Relaxed structures from a DFT study of these cases:
- a 2-atom Fe cluster on bare TiN(111), ending in Ti
- a single Fe adatom on bare TiN(111), ending in Ti
- a 3-atom Fe cluster on bare TiN(111), ending in Ti
- a 4-atom Fe cluster on bare TiN(111), ending in Ti
- a 5-atom Fe cluster on bare TiN(111), ending in Ti
- a 6-atom Fe cluster on bare TiN(111), ending in Ti

They can include metastable forms and reference structures, such as a clean host or a free molecule. Learned potentials proposed many of the starting structures, and made any amorphous part.

A slab (Fe4N36O12Ti48, net moment 6 μB), relaxed in PBEsol with the first 48 atoms held:
100
Lattice="10.3475 0 0 -5.1737 8.9612 0 0 0 26.7" pbc="T T F"
O 1.725 0 2
O 6.898 0 2
O -0.862 1.494 2
O 4.311 1.494 2
O 1.725 2.987 2
O 6.898 2.987 2
O -0.862 4.481 2
O 4.311 4.481 2
O -3.449 5.974 2
O 1.725 5.974 2
O -0.862 7.468 2
O 4.311 7.468 2
Ti 3.449 0 2.95
Ti 8.623 0 2.95
Ti 0.862 1.494 2.95
Ti 6.036 1.494 2.95
Ti -1.725 2.987 2.95
Ti 3.449 2.987 2.95
Ti 0.862 4.481 2.95
Ti 6.036 4.481 2.95
Ti -1.725 5.974 2.95
Ti 3.449 5.974 2.95
Ti -4.312 7.468 2.95
Ti 0.862 7.468 2.95
N 0 0 4.17
N 5.174 0 4.17
N 2.587 1.494 4.17
N 7.761 1.494 4.17
N 0 2.987 4.17
N 5.174 2.987 4.17
N -2.587 4.481 4.17
N 2.587 4.481 4.17
N 0 5.974 4.17
N 5.174 5.974 4.17
N -2.587 7.468 4.17
N 2.587 7.468 4.17
Ti 1.725 0 5.389
Ti 6.898 0 5.389
Ti -0.862 1.494 5.389
Ti 4.311 1.494 5.389
Ti 1.725 2.987 5.389
Ti 6.898 2.987 5.389
Ti -0.862 4.481 5.389
Ti 4.311 4.481 5.389
Ti -3.449 5.974 5.389
Ti 1.725 5.974 5.389
Ti -0.862 7.468 5.389
Ti 4.311 7.468 5.389
N 3.449 0.008 6.615
N 0.856 1.49 6.615
N 6.034 1.49 6.604
N -1.721 2.987 6.604
N 3.438 2.987 6.611
N 0.856 4.485 6.615
N 6.034 4.484 6.604
N -1.719 5.984 6.611
N 3.449 5.967 6.615
N -4.305 7.465 6.615
N 0.869 7.471 6.615
N 3.455 8.952 6.611
Ti 5.174 0 7.841
Ti 2.568 1.497 7.844
Ti 7.766 1.483 7.818
Ti 0 2.987 7.841
Ti 5.162 2.987 7.817
Ti -2.581 4.491 7.817
Ti 2.567 4.478 7.844
Ti 0.007 5.992 7.844
Ti 5.174 5.974 7.841
Ti -2.575 7.483 7.844
Ti 2.599 7.453 7.844
Ti 5.18 8.943 7.844
N -0.857 1.485 9.042
N 4.302 1.494 9.042
N 6.898 2.987 9.002
N -0.857 4.489 9.042
N 4.301 4.481 9.042
N -3.444 5.983 9.042
N 1.73 8.953 9.042
N 1.725 0 9.086
N 1.706 2.987 9.082
N 1.725 5.974 9.086
N -0.853 7.483 9.082
N 4.321 7.452 9.082
Ti 8.599 0.041 10.14
Ti 3.496 2.987 10.139
Ti -1.748 5.934 10.14
Ti 3.461 0.018 10.159
Ti 0.841 1.495 10.159
Ti 6.06 1.535 10.181
Ti 8.575 2.987 10.182
Ti 6.06 4.44 10.181
Ti 0.841 4.479 10.159
Ti 3.461 5.957 10.16
Ti 6.045 7.448 10.16
Ti 0.872 7.487 10.159
Fe 7.648 1.683 12.099
Fe 5.393 2.987 12.1
Fe 7.648 4.288 12.099
Fe 6.898 2.988 13.723

A slab (Fe4N36O12Ti48, net moment 6.8 μB), relaxed in r2SCAN+rVV10 with the first 48 atoms held:
100
Lattice="10.3475 0 0 -5.1737 8.9612 0 0 0 26.7" pbc="T T F"
O 1.725 0 2
O 6.898 0 2
O -0.862 1.494 2
O 4.311 1.494 2
O 1.725 2.987 2
O 6.898 2.987 2
O -0.862 4.481 2
O 4.311 4.481 2
O -3.449 5.974 2
O 1.725 5.974 2
O -0.862 7.468 2
O 4.311 7.468 2
Ti 3.449 0 2.95
Ti 8.623 0 2.95
Ti 0.862 1.494 2.95
Ti 6.036 1.494 2.95
Ti -1.725 2.987 2.95
Ti 3.449 2.987 2.95
Ti 0.862 4.481 2.95
Ti 6.036 4.481 2.95
Ti -1.725 5.974 2.95
Ti 3.449 5.974 2.95
Ti -4.312 7.468 2.95
Ti 0.862 7.468 2.95
N 0 0 4.17
N 5.174 0 4.17
N 2.587 1.494 4.17
N 7.761 1.494 4.17
N 0 2.987 4.17
N 5.174 2.987 4.17
N -2.587 4.481 4.17
N 2.587 4.481 4.17
N 0 5.974 4.17
N 5.174 5.974 4.17
N -2.587 7.468 4.17
N 2.587 7.468 4.17
Ti 1.725 0 5.389
Ti 6.898 0 5.389
Ti -0.862 1.494 5.389
Ti 4.311 1.494 5.389
Ti 1.725 2.987 5.389
Ti 6.898 2.987 5.389
Ti -0.862 4.481 5.389
Ti 4.311 4.481 5.389
Ti -3.449 5.974 5.389
Ti 1.725 5.974 5.389
Ti -0.862 7.468 5.389
Ti 4.311 7.468 5.389
N 3.451 0.007 6.62
N 8.619 0.001 6.632
N 0.865 1.486 6.632
N 6.043 1.505 6.63
N -1.719 2.983 6.627
N 3.452 2.984 6.632
N 0.864 4.473 6.625
N 6.03 4.484 6.626
N -1.724 5.974 6.614
N 3.441 5.973 6.632
N 0.867 7.473 6.62
N 6.028 7.466 6.625
Ti 7.758 4.475 7.838
Ti 0.01 5.971 7.835
Ti -2.595 7.474 7.834
Ti 5.185 0.019 7.853
Ti 2.588 1.495 7.875
Ti 7.765 1.501 7.879
Ti 0.008 2.971 7.864
Ti 5.177 2.994 7.878
Ti 2.587 4.469 7.872
Ti 5.156 5.974 7.863
Ti 2.586 7.47 7.875
Ti 5.164 8.955 7.873
N 6.891 5.974 9.047
N -0.852 7.485 9.018
N 6.903 0.013 9.088
N -0.858 1.488 9.103
N 4.32 1.504 9.087
N 1.725 2.977 9.098
N 6.901 2.992 9.099
N -0.859 4.474 9.051
N 4.303 4.482 9.101
N 1.731 5.955 9.074
N 4.302 7.463 9.098
N -3.468 8.957 9.072
Ti 0.866 1.481 10.224
Ti 6.026 1.477 10.236
Ti -1.728 3.036 10.23
Ti 3.447 2.984 10.225
Ti 0.839 4.5 10.208
Ti 6.078 4.503 10.223
Ti -1.715 5.99 10.187
Ti 3.438 5.971 10.223
Ti -4.28 7.455 10.209
Ti 0.833 7.463 10.211
Ti -1.716 8.934 10.208
Ti 3.448 8.958 10.225
Fe -2.444 4.8 12.181
Fe -0.368 8.329 12.175
Fe -0.261 5.992 12.321
Fe -2.461 7.293 12.319

A slab (Fe4N36O12Ti48, net moment 6.6 μB), relaxed in RPBE with the first 48 atoms held:
100
Lattice="10.3475 0 0 -5.1737 8.9612 0 0 0 26.7" pbc="T T F"
O 1.725 0 2
O 6.898 0 2
O -0.862 1.494 2
O 4.311 1.494 2
O 1.725 2.987 2
O 6.898 2.987 2
O -0.862 4.481 2
O 4.311 4.481 2
O -3.449 5.974 2
O 1.725 5.974 2
O -0.862 7.468 2
O 4.311 7.468 2
Ti 3.449 0 2.95
Ti 8.623 0 2.95
Ti 0.862 1.494 2.95
Ti 6.036 1.494 2.95
Ti -1.725 2.987 2.95
Ti 3.449 2.987 2.95
Ti 0.862 4.481 2.95
Ti 6.036 4.481 2.95
Ti -1.725 5.974 2.95
Ti 3.449 5.974 2.95
Ti -4.312 7.468 2.95
Ti 0.862 7.468 2.95
N 0 0 4.17
N 5.174 0 4.17
N 2.587 1.494 4.17
N 7.761 1.494 4.17
N 0 2.987 4.17
N 5.174 2.987 4.17
N -2.587 4.481 4.17
N 2.587 4.481 4.17
N 0 5.974 4.17
N 5.174 5.974 4.17
N -2.587 7.468 4.17
N 2.587 7.468 4.17
Ti 1.725 0 5.389
Ti 6.898 0 5.389
Ti -0.862 1.494 5.389
Ti 4.311 1.494 5.389
Ti 1.725 2.987 5.389
Ti 6.898 2.987 5.389
Ti -0.862 4.481 5.389
Ti 4.311 4.481 5.389
Ti -3.449 5.974 5.389
Ti 1.725 5.974 5.389
Ti -0.862 7.468 5.389
Ti 4.311 7.468 5.389
N -1.724 5.975 6.649
N 3.452 0.008 6.654
N 8.618 0.002 6.665
N 0.864 1.485 6.665
N 6.043 1.505 6.664
N -1.719 2.984 6.661
N 3.453 2.984 6.665
N 0.865 4.471 6.659
N 6.03 4.484 6.66
N 3.441 5.972 6.665
N 0.868 7.474 6.654
N 6.026 7.466 6.659
Ti 5.186 0.022 7.91
Ti 2.59 1.491 7.928
Ti 7.769 1.503 7.934
Ti 0.008 2.967 7.921
Ti 5.178 2.999 7.932
Ti 2.586 4.465 7.927
Ti 7.76 4.478 7.896
Ti 0.014 5.969 7.885
Ti 5.152 5.972 7.92
Ti -2.599 7.478 7.884
Ti 2.583 7.469 7.928
Ti 5.16 8.953 7.928
N -0.859 4.474 9.13
N 6.89 5.974 9.127
N -0.853 7.485 9.091
N 6.903 0.012 9.167
N -0.858 1.488 9.188
N 4.32 1.504 9.167
N 1.728 2.975 9.181
N 6.902 2.992 9.175
N 4.303 4.481 9.185
N 1.73 5.959 9.155
N 4.299 7.465 9.182
N -3.465 8.958 9.154
Ti 8.617 -0.001 10.31
Ti 0.865 1.482 10.309
Ti 6.025 1.474 10.334
Ti -1.734 3.037 10.329
Ti 3.452 2.981 10.309
Ti 0.834 4.509 10.305
Ti 6.082 4.497 10.323
Ti -1.712 5.998 10.281
Ti 3.439 5.97 10.307
Ti -4.271 7.455 10.308
Ti 0.823 7.469 10.313
Ti -1.704 8.929 10.312
Fe -2.444 4.792 12.298
Fe -0.401 8.262 12.268
Fe -0.235 5.906 12.41
Fe -2.537 7.269 12.413

A slab (Fe4N36O12Ti48, net moment 5.5 μB), relaxed in r2SCAN+rVV10 with the first 48 atoms held:
100
Lattice="10.3475 0 0 -5.1737 8.9612 0 0 0 26.7" pbc="T T F"
O 1.725 0 2
O 6.898 0 2
O -0.862 1.494 2
O 4.311 1.494 2
O 1.725 2.987 2
O 6.898 2.987 2
O -0.862 4.481 2
O 4.311 4.481 2
O -3.449 5.974 2
O 1.725 5.974 2
O -0.862 7.468 2
O 4.311 7.468 2
Ti 3.449 0 2.95
Ti 8.623 0 2.95
Ti 0.862 1.494 2.95
Ti 6.036 1.494 2.95
Ti -1.725 2.987 2.95
Ti 3.449 2.987 2.95
Ti 0.862 4.481 2.95
Ti 6.036 4.481 2.95
Ti -1.725 5.974 2.95
Ti 3.449 5.974 2.95
Ti -4.312 7.468 2.95
Ti 0.862 7.468 2.95
N 0 0 4.17
N 5.174 0 4.17
N 2.587 1.494 4.17
N 7.761 1.494 4.17
N 0 2.987 4.17
N 5.174 2.987 4.17
N -2.587 4.481 4.17
N 2.587 4.481 4.17
N 0 5.974 4.17
N 5.174 5.974 4.17
N -2.587 7.468 4.17
N 2.587 7.468 4.17
Ti 1.725 0 5.389
Ti 6.898 0 5.389
Ti -0.862 1.494 5.389
Ti 4.311 1.494 5.389
Ti 1.725 2.987 5.389
Ti 6.898 2.987 5.389
Ti -0.862 4.481 5.389
Ti 4.311 4.481 5.389
Ti -3.449 5.974 5.389
Ti 1.725 5.974 5.389
Ti -0.862 7.468 5.389
Ti 4.311 7.468 5.389
N 3.448 0.004 6.631
N 0.859 1.491 6.631
N 6.035 1.492 6.619
N -1.722 2.987 6.619
N 3.441 2.987 6.627
N 0.859 4.484 6.631
N 6.035 4.483 6.619
N -1.721 5.981 6.627
N 3.448 5.97 6.631
N -4.307 7.467 6.631
N 0.866 7.469 6.631
N 3.453 8.955 6.627
Ti 7.765 1.486 7.85
Ti 5.165 2.987 7.849
Ti -2.583 4.488 7.85
Ti 2.578 1.496 7.87
Ti 0.004 2.987 7.866
Ti 2.578 4.479 7.87
Ti 0.003 5.983 7.87
Ti 5.172 5.978 7.866
Ti -2.58 7.475 7.87
Ti 2.593 7.461 7.87
Ti -0.002 8.958 7.866
Ti 5.176 8.952 7.87
N 6.898 2.987 9.035
N 1.725 0 9.101
N 4.298 1.495 9.072
N 9.491 1.482 9.072
N 1.713 2.987 9.094
N -0.856 4.493 9.072
N 4.298 4.48 9.072
N -3.442 5.985 9.072
N 1.725 5.974 9.101
N -0.857 7.478 9.094
N 4.317 7.458 9.094
N 1.732 8.95 9.072
Ti 3.459 0.01 10.226
Ti 8.611 0.02 10.203
Ti 0.849 1.497 10.226
Ti 6.045 1.51 10.2
Ti 3.472 2.987 10.203
Ti 8.604 2.987 10.2
Ti 0.849 4.477 10.226
Ti 6.046 4.464 10.2
Ti -1.736 5.955 10.203
Ti 3.459 5.965 10.226
Ti 0.866 7.481 10.226
Ti 6.039 7.454 10.226
Fe 7.595 1.78 12.289
Fe 5.504 2.985 12.288
Fe 7.594 4.193 12.288
Fe 6.898 2.987 14.223

A slab (Fe4N36O12Ti48, net moment 6 μB), relaxed in RPBE with the first 48 atoms held:
100
Lattice="10.3475 0 0 -5.1737 8.9612 0 0 0 26.7" pbc="T T F"
O 1.725 0 2
O 6.898 0 2
O -0.862 1.494 2
O 4.311 1.494 2
O 1.725 2.987 2
O 6.898 2.987 2
O -0.862 4.481 2
O 4.311 4.481 2
O -3.449 5.974 2
O 1.725 5.974 2
O -0.862 7.468 2
O 4.311 7.468 2
Ti 3.449 0 2.95
Ti 8.623 0 2.95
Ti 0.862 1.494 2.95
Ti 6.036 1.494 2.95
Ti -1.725 2.987 2.95
Ti 3.449 2.987 2.95
Ti 0.862 4.481 2.95
Ti 6.036 4.481 2.95
Ti -1.725 5.974 2.95
Ti 3.449 5.974 2.95
Ti -4.312 7.468 2.95
Ti 0.862 7.468 2.95
N 0 0 4.17
N 5.174 0 4.17
N 2.587 1.494 4.17
N 7.761 1.494 4.17
N 0 2.987 4.17
N 5.174 2.987 4.17
N -2.587 4.481 4.17
N 2.587 4.481 4.17
N 0 5.974 4.17
N 5.174 5.974 4.17
N -2.587 7.468 4.17
N 2.587 7.468 4.17
Ti 1.725 0 5.389
Ti 6.898 0 5.389
Ti -0.862 1.494 5.389
Ti 4.311 1.494 5.389
Ti 1.725 2.987 5.389
Ti 6.898 2.987 5.389
Ti -0.862 4.481 5.389
Ti 4.311 4.481 5.389
Ti -3.449 5.974 5.389
Ti 1.725 5.974 5.389
Ti -0.862 7.468 5.389
Ti 4.311 7.468 5.389
N 3.449 0.006 6.663
N 0.858 1.491 6.663
N 6.035 1.492 6.654
N -1.723 2.987 6.654
N 3.441 2.987 6.66
N 0.858 4.484 6.663
N 6.035 4.482 6.654
N -1.721 5.981 6.66
N 3.449 5.969 6.663
N -4.306 7.465 6.663
N 0.867 7.47 6.663
N 3.453 8.955 6.66
Ti 5.174 0 7.92
Ti 2.571 1.496 7.921
Ti 7.765 1.486 7.904
Ti 0 2.987 7.92
Ti 5.165 2.987 7.904
Ti -2.582 4.488 7.904
Ti 2.57 4.478 7.921
Ti 0.006 5.99 7.921
Ti 5.174 5.974 7.92
Ti -2.577 7.481 7.921
Ti 2.597 7.455 7.921
Ti 5.18 8.946 7.921
N -0.857 1.485 9.149
N 4.301 1.493 9.149
N 6.898 2.987 9.123
N -0.857 4.49 9.149
N 4.301 4.481 9.149
N -3.444 5.984 9.149
N 1.73 8.952 9.149
N 1.725 0 9.181
N 1.706 2.987 9.176
N 1.725 5.974 9.181
N -0.853 7.484 9.176
N 4.321 7.452 9.176
Ti 3.458 0.014 10.311
Ti 8.608 0.026 10.282
Ti 0.846 1.495 10.311
Ti 6.053 1.523 10.329
Ti 3.479 2.987 10.283
Ti 8.59 2.987 10.329
Ti 0.846 4.479 10.311
Ti 6.053 4.452 10.329
Ti -1.74 5.948 10.283
Ti 3.459 5.961 10.311
Ti 0.869 7.483 10.311
Ti 6.043 7.453 10.311
Fe 7.667 1.654 12.355
Fe 5.359 2.987 12.355
Fe 7.666 4.319 12.355
Fe 6.898 2.986 14.046

A slab (Fe5N36O12Ti48, net moment 8.9 μB), relaxed in PBEsol with the first 48 atoms held:
101
Lattice="10.3475 0 0 -5.1737 8.9612 0 0 0 26.7" pbc="T T F"
O 1.725 0 2
O 6.898 0 2
O -0.862 1.494 2
O 4.311 1.494 2
O 1.725 2.987 2
O 6.898 2.987 2
O -0.862 4.481 2
O 4.311 4.481 2
O -3.449 5.974 2
O 1.725 5.974 2
O -0.862 7.468 2
O 4.311 7.468 2
Ti 3.449 0 2.95
Ti 8.623 0 2.95
Ti 0.862 1.494 2.95
Ti 6.036 1.494 2.95
Ti -1.725 2.987 2.95
Ti 3.449 2.987 2.95
Ti 0.862 4.481 2.95
Ti 6.036 4.481 2.95
Ti -1.725 5.974 2.95
Ti 3.449 5.974 2.95
Ti -4.312 7.468 2.95
Ti 0.862 7.468 2.95
N 0 0 4.17
N 5.174 0 4.17
N 2.587 1.494 4.17
N 7.761 1.494 4.17
N 0 2.987 4.17
N 5.174 2.987 4.17
N -2.587 4.481 4.17
N 2.587 4.481 4.17
N 0 5.974 4.17
N 5.174 5.974 4.17
N -2.587 7.468 4.17
N 2.587 7.468 4.17
Ti 1.725 0 5.389
Ti 6.898 0 5.389
Ti -0.862 1.494 5.389
Ti 4.311 1.494 5.389
Ti 1.725 2.987 5.389
Ti 6.898 2.987 5.389
Ti -0.862 4.481 5.389
Ti 4.311 4.481 5.389
Ti -3.449 5.974 5.389
Ti 1.725 5.974 5.389
Ti -0.862 7.468 5.389
Ti 4.311 7.468 5.389
N 3.46 0.009 6.614
N 0.875 1.483 6.617
N 6.041 1.502 6.619
N -1.719 2.977 6.605
N 3.444 2.993 6.618
N 0.867 4.477 6.607
N 6.024 4.481 6.605
N -1.724 5.975 6.599
N 3.434 5.98 6.617
N 0.865 7.482 6.614
N 6.031 7.47 6.607
N 3.456 8.96 6.617
Ti 7.772 1.484 7.847
Ti 0.016 2.965 7.829
Ti 5.159 2.992 7.847
Ti 7.747 4.457 7.79
Ti 0.013 5.983 7.809
Ti 5.146 5.977 7.829
Ti -2.586 7.483 7.808
Ti 5.186 0.021 7.854
Ti 2.605 1.494 7.856
Ti 2.572 4.485 7.853
Ti 2.578 7.484 7.856
Ti -5.163 8.951 7.853
N 6.892 2.977 9.046
N -0.858 4.471 8.984
N 6.887 5.974 8.984
N -0.854 7.481 9.034
N 1.739 0.015 9.076
N 6.904 0.009 9.104
N -0.85 1.48 9.07
N 4.317 1.504 9.104
N 1.734 2.98 9.076
N 4.293 4.484 9.07
N 1.73 5.994 9.076
N 4.3 7.472 9.076
Ti -1.724 5.976 10.119
Ti 8.636 0.007 10.168
Ti 0.849 1.536 10.188
Ti 6.049 1.515 10.157
Ti -1.695 3.038 10.168
Ti 3.448 3.002 10.168
Ti 0.8 4.485 10.178
Ti 6.065 4.532 10.168
Ti 3.492 5.984 10.188
Ti -4.276 7.417 10.178
Ti 0.831 7.425 10.181
Ti -1.745 8.913 10.181
Fe -0.379 3.585 12.046
Fe 5.887 5.943 12.046
Fe -0.38 5.879 12.149
Fe -2.508 4.614 12.193
Fe -2.482 7.099 12.15

A slab (Fe5N36O12Ti48, net moment 8.8 μB), relaxed in PBEsol with the first 48 atoms held:
101
Lattice="10.3475 0 0 -5.1737 8.9612 0 0 0 26.7" pbc="T T F"
O 1.725 0 2
O 6.898 0 2
O -0.862 1.494 2
O 4.311 1.494 2
O 1.725 2.987 2
O 6.898 2.987 2
O -0.862 4.481 2
O 4.311 4.481 2
O -3.449 5.974 2
O 1.725 5.974 2
O -0.862 7.468 2
O 4.311 7.468 2
Ti 3.449 0 2.95
Ti 8.623 0 2.95
Ti 0.862 1.494 2.95
Ti 6.036 1.494 2.95
Ti -1.725 2.987 2.95
Ti 3.449 2.987 2.95
Ti 0.862 4.481 2.95
Ti 6.036 4.481 2.95
Ti -1.725 5.974 2.95
Ti 3.449 5.974 2.95
Ti -4.312 7.468 2.95
Ti 0.862 7.468 2.95
N 0 0 4.17
N 5.174 0 4.17
N 2.587 1.494 4.17
N 7.761 1.494 4.17
N 0 2.987 4.17
N 5.174 2.987 4.17
N -2.587 4.481 4.17
N 2.587 4.481 4.17
N 0 5.974 4.17
N 5.174 5.974 4.17
N -2.587 7.468 4.17
N 2.587 7.468 4.17
Ti 1.725 0 5.389
Ti 6.898 0 5.389
Ti -0.862 1.494 5.389
Ti 4.311 1.494 5.389
Ti 1.725 2.987 5.389
Ti 6.898 2.987 5.389
Ti -0.862 4.481 5.389
Ti 4.311 4.481 5.389
Ti -3.449 5.974 5.389
Ti 1.725 5.974 5.389
Ti -0.862 7.468 5.389
Ti 4.311 7.468 5.389
N 0.85 1.498 6.608
N 6.043 1.485 6.604
N 3.45 2.99 6.597
N 8.613 2.991 6.615
N 0.858 4.481 6.613
N 6.042 4.495 6.608
N -1.715 5.981 6.617
N 3.455 5.979 6.614
N -4.306 7.48 6.614
N 0.873 7.455 6.62
N -1.716 8.954 6.604
N 3.442 8.959 6.617
Ti 10.328 0.009 7.842
Ti 2.577 1.481 7.795
Ti 7.755 1.49 7.847
Ti -0.028 2.993 7.838
Ti 5.191 2.989 7.795
Ti -2.583 4.502 7.842
Ti 2.586 4.483 7.823
Ti 5.184 6.002 7.837
Ti -2.58 7.472 7.845
Ti 0.017 8.935 7.838
Ti 0.01 5.961 7.863
Ti 2.596 7.453 7.864
N 1.712 0.002 9.043
N 4.323 1.482 8.978
N 1.716 2.989 9.007
N 6.907 3.001 9.044
N 4.32 4.491 9.008
N 9.463 1.498 9.079
N -0.864 4.484 9.095
N -3.438 5.998 9.079
N 1.733 5.968 9.086
N -0.85 7.46 9.078
N 4.314 7.471 9.096
N 1.73 8.95 9.078
Ti 0.907 1.512 10.123
Ti 3.472 2.959 10.127
Ti 6.011 4.457 10.122
Ti 8.618 0.003 10.156
Ti 3.471 0.059 10.17
Ti 5.987 1.509 10.173
Ti 8.612 2.998 10.152
Ti 0.93 4.453 10.19
Ti 3.45 5.907 10.191
Ti -1.715 5.986 10.155
Ti -4.304 7.491 10.15
Ti 0.852 7.498 10.203
Fe 4.653 0.904 12.12
Fe 2.518 1.845 12.098
Fe 4.897 3.228 12.092
Fe 2.744 4.188 12.205
Fe 3.707 2.546 13.848

A slab (Fe5N36O12Ti48, net moment 9 μB), relaxed in PBEsol with the first 48 atoms held:
101
Lattice="10.3475 0 0 -5.1737 8.9612 0 0 0 26.7" pbc="T T F"
O 1.725 0 2
O 6.898 0 2
O -0.862 1.494 2
O 4.311 1.494 2
O 1.725 2.987 2
O 6.898 2.987 2
O -0.862 4.481 2
O 4.311 4.481 2
O -3.449 5.974 2
O 1.725 5.974 2
O -0.862 7.468 2
O 4.311 7.468 2
Ti 3.449 0 2.95
Ti 8.623 0 2.95
Ti 0.862 1.494 2.95
Ti 6.036 1.494 2.95
Ti -1.725 2.987 2.95
Ti 3.449 2.987 2.95
Ti 0.862 4.481 2.95
Ti 6.036 4.481 2.95
Ti -1.725 5.974 2.95
Ti 3.449 5.974 2.95
Ti -4.312 7.468 2.95
Ti 0.862 7.468 2.95
N 0 0 4.17
N 5.174 0 4.17
N 2.587 1.494 4.17
N 7.761 1.494 4.17
N 0 2.987 4.17
N 5.174 2.987 4.17
N -2.587 4.481 4.17
N 2.587 4.481 4.17
N 0 5.974 4.17
N 5.174 5.974 4.17
N -2.587 7.468 4.17
N 2.587 7.468 4.17
Ti 1.725 0 5.389
Ti 6.898 0 5.389
Ti -0.862 1.494 5.389
Ti 4.311 1.494 5.389
Ti 1.725 2.987 5.389
Ti 6.898 2.987 5.389
Ti -0.862 4.481 5.389
Ti 4.311 4.481 5.389
Ti -3.449 5.974 5.389
Ti 1.725 5.974 5.389
Ti -0.862 7.468 5.389
Ti 4.311 7.468 5.389
N 3.445 0.009 6.613
N 0.858 1.492 6.612
N 6.031 1.497 6.601
N -1.72 2.994 6.602
N 3.433 2.992 6.614
N 0.862 4.49 6.618
N 6.035 4.485 6.606
N -1.714 5.985 6.613
N 3.455 5.966 6.618
N -4.304 7.46 6.617
N 0.871 7.471 6.615
N 3.458 8.95 6.608
Ti 7.77 1.484 7.798
Ti 0.005 2.997 7.835
Ti 5.15 2.996 7.822
Ti -2.583 4.491 7.819
Ti -2.573 7.481 7.849
Ti 5.183 8.933 7.846
Ti -0.013 8.957 7.827
Ti 2.562 1.498 7.854
Ti 2.569 4.483 7.864
Ti 0.018 5.999 7.856
Ti 5.178 5.968 7.853
Ti 2.608 7.448 7.851
N -0.854 1.498 8.994
N 4.283 1.498 9.041
N 6.895 2.993 8.99
N -0.856 4.487 9.047
N 1.735 8.95 8.99
N 1.714 3.005 9.095
N 4.307 4.485 9.076
N -3.442 5.984 9.058
N 1.728 5.975 9.11
N -0.851 7.489 9.093
N 4.325 7.456 9.102
N -3.441 8.951 9.091
Ti 0.819 1.51 10.143
Ti 6.033 1.51 10.111
Ti -1.742 5.943 10.149
Ti 3.469 0.021 10.166
Ti 8.611 0.07 10.175
Ti 3.499 2.997 10.18
Ti 8.591 2.993 10.198
Ti 6.088 4.427 10.205
Ti 0.827 4.47 10.194
Ti 3.456 5.972 10.171
Ti -4.291 7.465 10.17
Ti 0.894 7.526 10.167
Fe 7.137 0.653 12.065
Fe -0.933 1.825 12.091
Fe 5.744 2.845 12.077
Fe -2.472 4.329 12.073
Fe 7.62 2.474 13.318

A slab (Fe5N36O12Ti48, net moment 8.2 μB), relaxed in PBEsol with the first 48 atoms held:
101
Lattice="10.3475 0 0 -5.1737 8.9612 0 0 0 26.7" pbc="T T F"
O 1.725 0 2
O 6.898 0 2
O -0.862 1.494 2
O 4.311 1.494 2
O 1.725 2.987 2
O 6.898 2.987 2
O -0.862 4.481 2
O 4.311 4.481 2
O -3.449 5.974 2
O 1.725 5.974 2
O -0.862 7.468 2
O 4.311 7.468 2
Ti 3.449 0 2.95
Ti 8.623 0 2.95
Ti 0.862 1.494 2.95
Ti 6.036 1.494 2.95
Ti -1.725 2.987 2.95
Ti 3.449 2.987 2.95
Ti 0.862 4.481 2.95
Ti 6.036 4.481 2.95
Ti -1.725 5.974 2.95
Ti 3.449 5.974 2.95
Ti -4.312 7.468 2.95
Ti 0.862 7.468 2.95
N 0 0 4.17
N 5.174 0 4.17
N 2.587 1.494 4.17
N 7.761 1.494 4.17
N 0 2.987 4.17
N 5.174 2.987 4.17
N -2.587 4.481 4.17
N 2.587 4.481 4.17
N 0 5.974 4.17
N 5.174 5.974 4.17
N -2.587 7.468 4.17
N 2.587 7.468 4.17
Ti 1.725 0 5.389
Ti 6.898 0 5.389
Ti -0.862 1.494 5.389
Ti 4.311 1.494 5.389
Ti 1.725 2.987 5.389
Ti 6.898 2.987 5.389
Ti -0.862 4.481 5.389
Ti 4.311 4.481 5.389
Ti -3.449 5.974 5.389
Ti 1.725 5.974 5.389
Ti -0.862 7.468 5.389
Ti 4.311 7.468 5.389
N 3.44 0.001 6.606
N 0.846 1.49 6.617
N 6.035 1.496 6.598
N -1.72 2.993 6.606
N 3.435 2.989 6.604
N 0.859 4.476 6.618
N 6.04 4.494 6.604
N -1.714 5.987 6.615
N 3.452 5.967 6.619
N -4.307 7.47 6.617
N 0.873 7.46 6.612
N 3.45 8.949 6.614
Ti 2.559 1.495 7.832
Ti 7.774 1.487 7.808
Ti 5.158 3.014 7.793
Ti -2.574 4.503 7.822
Ti 2.575 4.473 7.848
Ti 5.183 5.983 7.848
Ti -2.58 7.479 7.85
Ti 0 8.947 7.799
Ti -0.013 2.983 7.854
Ti 0.019 5.975 7.85
Ti 2.599 7.449 7.852
Ti 5.162 8.946 7.855
N 4.295 1.498 8.975
N 6.898 2.994 8.983
N 4.305 4.492 9.05
N 1.732 8.956 9.027
N 9.489 1.477 9.075
N 1.709 2.986 9.072
N -0.854 4.492 9.065
N -3.44 5.989 9.064
N 1.73 5.965 9.097
N -0.851 7.456 9.062
N 4.315 7.464 9.1
N -3.463 8.96 9.071
Ti 6.011 1.493 10.116
Ti 3.482 0.046 10.17
Ti 8.583 0.052 10.181
Ti 0.899 1.49 10.184
Ti 3.483 2.943 10.172
Ti 8.553 3 10.17
Ti 6.075 4.433 10.17
Ti 0.857 4.474 10.163
Ti -1.741 5.937 10.179
Ti 3.459 5.962 10.152
Ti -4.3 7.466 10.164
Ti 0.836 7.531 10.169
Fe 3.463 1.472 12.028
Fe 7.481 3.943 12.017
Fe 5.349 0.217 12.142
Fe 7.354 1.61 12.152
Fe 5.363 2.834 12.186
